Relaxed point defects in Mg3TeSe2 (Cc)

Each is one defect in a periodic cell, named by the atoms that it adds and removes. Nearby atoms may have rearranged, and its site needn't be the most stable one. Unless it was free, the lattice is the bulk crystal's, which may come from another functional.

One Se vacancy (Mg30Se19Te10), relaxed in r2SCAN+rVV10:
59
Lattice="9.9228 0 -7.035 0 12.9393 0 8.7307 -19.4089 7.0316" pbc="T T T"
Mg 9.927 1.076 -7.028
Se 8.883 3.239 -6.096
Te 8.887 7.515 -6.126
Se 8.788 11.872 -6.119
Mg 12.397 5.398 -3.784
Mg 12.624 -3.378 -3.503
Mg 8.669 -1.066 -3.527
Mg 8.891 3.096 -3.511
Mg 4.947 5.409 -3.504
Mg 5.133 9.544 -3.472
Mg 12.605 1.221 -3.366
Mg 8.885 7.689 -3.373
Mg 5.12 1.247 -3.324
Se 15.05 -11.868 -2.569
Te 14.957 -7.578 -2.646
Se 11.34 -5.44 -2.632
Se 7.558 -3.191 -2.575
Se 15.038 -3.175 -2.558
Te 11.295 -1.113 -2.613
Se 7.571 1.076 -2.574
Se 11.318 3.324 -2.629
Te 7.572 5.361 -2.601
Te 3.84 11.83 -2.579
Se 3.807 3.32 -2.515
Se 3.819 7.517 -2.518
Mg 14.969 -11.887 0.016
Mg 11.403 -9.552 -0.024
Mg 11.219 -5.407 -0.035
Mg 7.611 -3.12 0.017
Mg 15.175 -3.057 0.032
Mg 7.412 1.093 0.01
Mg 0.188 9.836 0.02
Mg 15.065 -7.679 0.133
Mg 11.347 -1.216 0.148
Mg 3.793 3.579 0.097
Mg 3.589 7.331 0.083
Mg 7.634 -7.688 0.155
Mg 3.911 -1.234 0.18
Mg 0.523 5.242 0.275
Se 13.797 -14.001 0.942
Se 10.088 -7.532 0.922
Te 6.257 -5.393 0.915
Te 13.825 -5.32 0.938
Se 2.607 -3.345 0.939
Se 10.043 -3.307 0.924
Te 10.052 1.137 0.901
Te 2.63 1.162 0.909
Se 6.255 3.22 0.938
Se 13.807 -9.776 0.955
Se 6.355 -1.07 0.975
Mg 6.407 -9.827 3.526
Mg 9.96 -7.534 3.51
Mg 10.15 -3.37 3.521
Mg 6.275 -1.064 3.569
Mg 10.132 -11.717 3.663
Mg 6.395 -5.26 3.671
Se 8.838 -5.401 4.447
Te 8.898 -14.052 4.526
Se 8.82 -9.643 4.454

One Te vacancy (Mg30Se20Te9), relaxed in r2SCAN+rVV10:
59
Lattice="9.9228 0 -7.035 0 12.9393 0 8.7307 -19.4089 7.0316" pbc="T T T"
Mg 10.102 5.266 -6.884
Te 8.758 7.591 -6.154
Se 8.902 3.123 -6.104
Se 8.915 11.937 -6.114
Mg 12.611 1.222 -3.867
Mg 12.424 -7.536 -3.53
Mg 12.621 -3.372 -3.514
Mg 8.724 -1.061 -3.53
Mg 8.907 3.089 -3.512
Mg 4.931 5.369 -3.468
Mg 5.124 9.606 -3.466
Mg 8.84 7.694 -3.386
Mg 5.127 1.22 -3.342
Te 11.37 -1.035 -2.702
Se 14.94 1.076 -2.666
Se 11.357 3.216 -2.692
Te 15.047 -7.577 -2.587
Se 11.292 -5.398 -2.603
Se 7.557 -3.157 -2.577
Se 15.036 -3.18 -2.551
Se 7.582 1.066 -2.585
Te 7.569 5.343 -2.6
Se 3.848 7.543 -2.564
Se 3.791 3.245 -2.478
Te 3.802 11.874 -2.484
Mg 14.848 -11.864 -0.051
Mg 11.415 -9.58 -0.074
Mg 11.162 -5.403 -0.014
Mg 7.585 -3.056 0.02
Mg 15.173 -3.121 0.037
Mg 7.446 1.064 0.003
Mg 3.747 7.543 0.025
Mg 0.201 9.843 0.003
Mg 11.402 -1.203 0.079
Mg 0.38 1.076 0.118
Mg 3.725 3.093 0.145
Mg 7.576 -7.723 0.16
Mg 15.166 -7.655 0.166
Mg 3.704 -0.918 0.3
Se 10.059 -7.571 0.893
Te 13.79 -5.357 0.933
Se 10.044 -3.253 0.894
Se 2.62 -3.224 0.932
Se 6.229 -1.02 0.937
Te 10.084 1.115 0.882
Se 6.225 3.134 0.937
Se 2.629 5.344 0.924
Se 13.822 -14.033 0.957
Se 13.803 -9.717 0.957
Te 6.361 -5.354 0.981
Mg 6.408 -9.862 3.527
Mg 9.968 -7.532 3.487
Mg 10.157 -3.37 3.495
Mg 6.213 -1.05 3.522
Mg 10.144 -11.716 3.647
Mg 6.467 -5.245 3.757
Te 8.838 -14.045 4.416
Se 8.829 -9.648 4.434
Se 8.932 -5.396 4.532
